Relaxed structures: Ta6W

Biaxial strain was applied to Ta6W in the (010) plane. Positive strain is tensile. The atoms and the rest of the lattice relaxed, so that the only stress is the imposed one.

Ta6W (C2/m), relaxed in PBEsol (GPAW):
{"group": "C2/m", "cell": {"a": 10.326, "b": 3.253, "c": 7.318, "beta": 98.2}, "sites": [["Ta", "4i", 0.0712, 0.5, 0.7209], ["Ta", "4i", 0.1431, 0, 0.4318], ["Ta", "4i", 0.2079, 0.5, 0.1401], ["W", "2a", 0, 0, 0]]}

Ta6W (C2/m), +1.5% biaxial strain in the (010) plane, relaxed in r2SCAN (VASP):
{"group": "C2/m", "cell": {"a": 10.575, "b": 3.213, "c": 7.494, "beta": 98.21}, "sites": [["Ta", "4i", 0.0714, 0.5, 0.7232], ["Ta", "4i", 0.1428, 0, 0.4325], ["Ta", "4i", 0.206, 0.5, 0.1394], ["W", "2a", 0, 0, 0]]}

Ta6W (C2/m), +1.5% biaxial strain in the (010) plane, relaxed in PBEsol (GPAW):
{"group": "C2/m", "cell": {"a": 10.482, "b": 3.198, "c": 7.428, "beta": 98.19}, "sites": [["Ta", "4i", 0.0712, 0.5, 0.7219], ["Ta", "4i", 0.1428, 0, 0.4318], ["Ta", "4i", 0.2072, 0.5, 0.1398], ["W", "2a", 0, 0, 0]]}

Ta6W (C2/m), +3% biaxial strain in the (010) plane, relaxed in r2SCAN (VASP):
{"group": "C2/m", "cell": {"a": 10.732, "b": 3.159, "c": 7.605, "beta": 98.21}, "sites": [["Ta", "4i", 0.0712, 0.5, 0.7247], ["Ta", "4i", 0.1425, 0, 0.4323], ["Ta", "4i", 0.2056, 0.5, 0.1388], ["W", "2a", 0, 0, 0]]}

Ta6W (C2/m), +3% biaxial strain in the (010) plane, relaxed in PBEsol (GPAW):
{"group": "C2/m", "cell": {"a": 10.637, "b": 3.143, "c": 7.537, "beta": 98.19}, "sites": [["Ta", "4i", 0.0711, 0.5, 0.7233], ["Ta", "4i", 0.1426, 0, 0.4315], ["Ta", "4i", 0.2069, 0.5, 0.1393], ["W", "2a", 0, 0, 0]]}

Ta6W (C2/m), +4.5% biaxial strain in the (010) plane, relaxed in r2SCAN (VASP):
{"group": "C2/m", "cell": {"a": 10.888, "b": 3.11, "c": 7.715, "beta": 98.21}, "sites": [["Ta", "4i", 0.071, 0.5, 0.7257], ["Ta", "4i", 0.1422, 0, 0.4317], ["Ta", "4i", 0.206, 0.5, 0.1384], ["W", "2a", 0, 0, 0]]}

Ta6W (C2/m), +4.5% biaxial strain in the (010) plane, relaxed in PBEsol (GPAW):
{"group": "C2/m", "cell": {"a": 10.792, "b": 3.095, "c": 7.647, "beta": 98.19}, "sites": [["Ta", "4i", 0.0708, 0.5, 0.7244], ["Ta", "4i", 0.1423, 0, 0.4312], ["Ta", "4i", 0.207, 0.5, 0.1389], ["W", "2a", 0, 0, 0]]}

Ta6W (C2/m), +4.5% biaxial strain in the (010) plane, other dimensions held, relaxed in r2SCAN (VASP):
{"group": "C2/m", "cell": {"a": 10.888, "b": 3.266, "c": 7.715, "beta": 98.21}, "sites": [["Ta", "4i", 0.0712, 0.5, 0.726], ["Ta", "4i", 0.1427, 0, 0.4331], ["Ta", "4i", 0.204, 0.5, 0.1381], ["W", "2a", 0, 0, 0]]}

Ta6W (C2/m), +4.5% biaxial strain in the (010) plane, other dimensions held, relaxed in PBEsol (GPAW):
{"group": "C2/m", "cell": {"a": 10.792, "b": 3.252, "c": 7.647, "beta": 98.19}, "sites": [["Ta", "4i", 0.071, 0.5, 0.7245], ["Ta", "4i", 0.1428, 0, 0.4321], ["Ta", "4i", 0.2054, 0.5, 0.1387], ["W", "2a", 0, 0, 0]]}
